Relaxed structures: Im-3m Na(111) on P-3m1 TiTe2(0001)

3 cells of Na(111) on 7 of TiTe2(0001), with [11-2] along [5-4-10]; the film is strained by −2.3% and −2.3% in the plane and +1.8% along its normal. The learned potential PET-MAD placed the film on the substrate, for up to three pairs of terminations. DFT then relaxed up to 6 Å on each side of the interface, with the rest of the substrate held and the rest of the film rigid, and the same atoms of each slab alone.

The interface (Na30Te28Ti14), relaxed in r2SCAN+rVV10:
72
Lattice="-1.8912 9.8268 0 -7.5647 -6.5512 0 0 0 36" pbc="T T F"
Te -7.571 -2.188 6.553
Te -3.789 -2.188 6.553
Te -5.68 1.087 6.553
Te -1.898 1.087 6.553
Te -7.571 4.363 6.553
Te -3.789 4.363 6.553
Te -1.898 7.639 6.553
Ti -5.684 -3.289 8.27
Ti -7.576 -0.014 8.27
Ti -3.793 -0.014 8.27
Ti -5.684 3.262 8.27
Ti -1.902 3.262 8.27
Ti -3.793 6.538 8.27
Ti -1.902 9.813 8.27
Te -7.572 -4.369 9.978
Te -5.681 -1.093 9.978
Te -1.899 -1.093 9.978
Te -7.572 2.182 9.978
Te -3.79 2.182 9.978
Te -5.681 5.458 9.978
Te -1.899 5.458 9.978
Te -7.583 -2.189 13.173
Te -3.807 -2.191 13.173
Te -5.694 1.08 13.174
Te -1.922 1.081 13.176
Te -7.584 4.369 13.176
Te -3.803 4.36 13.182
Te -1.903 7.629 13.177
Ti -5.691 -3.258 14.848
Ti -3.808 -0.022 14.849
Ti -0.012 -0.004 14.823
Ti -5.694 3.262 14.836
Ti -1.892 3.264 14.834
Ti -3.796 6.56 14.835
Ti -7.553 -0.015 14.85
Te -3.787 2.176 16.549
Te -5.687 5.447 16.549
Te -1.905 5.457 16.549
Te -7.562 -4.389 16.563
Te -5.682 -1.1 16.614
Te -1.895 -1.081 16.563
Te -7.594 2.174 16.563
Na -5.7 3.211 18.738
Na -1.851 3.288 18.736
Na -3.837 6.586 18.734
Na -5.63 -3.407 18.867
Na -7.71 0.007 18.856
Na -0.015 -0.003 18.928
Na -3.715 0.113 18.872
Na -5.716 -1.083 21.416
Na -3.808 4.371 21.407
Na -2.034 -1.685 21.985
Na -6.998 2.394 22.001
Na -0.508 2.586 21.995
Na -4.8 -4.14 23.248
Na -3.521 1.217 23.263
Na -1.24 6.219 23.271
Na -5.71 -1.094 24.649
Na -0.037 -0.002 24.649
Na -3.819 4.365 24.649
Na -2.559 -2.186 25.923
Na -6.341 2.182 25.923
Na -0.668 3.274 25.923
Na -5.081 -4.37 27.209
Na -3.19 1.09 27.209
Na -1.299 6.549 27.209
Na -5.707 -1.091 28.204
Na -0.034 0.001 28.204
Na -3.816 4.368 28.204
Na -2.547 -2.184 29.485
Na -6.33 2.184 29.485
Na -0.656 3.276 29.485

The strained slab of Im-3m Na(111) alone (Na30), relaxed in r2SCAN+rVV10:
30
Lattice="-1.8912 9.8268 0 -7.5647 -6.5512 0 0 0 24" pbc="T T F"
Na -2.555 -2.179 6.593
Na -6.327 2.174 6.59
Na -0.655 3.278 6.597
Na -5.069 -4.364 7.954
Na -3.174 1.098 7.965
Na -1.299 6.558 7.955
Na -5.709 -1.092 8.869
Na -0.028 -0.005 8.878
Na -3.808 4.365 8.878
Na -2.561 -2.18 10.19
Na -6.341 2.172 10.193
Na -0.659 3.274 10.198
Na -5.078 -4.375 11.508
Na -3.184 1.093 11.52
Na -1.303 6.547 11.513
Na -5.711 -1.095 12.575
Na -0.037 -0.003 12.575
Na -3.82 4.364 12.575
Na -2.56 -2.187 13.849
Na -6.342 2.181 13.849
Na -0.668 3.273 13.849
Na -5.082 -4.371 15.135
Na -3.19 1.088 15.135
Na -1.299 6.548 15.135
Na -5.708 -1.092 16.13
Na -0.034 0 16.13
Na -3.817 4.367 16.13
Na -2.548 -2.185 17.41
Na -6.33 2.183 17.41
Na -0.657 3.275 17.41
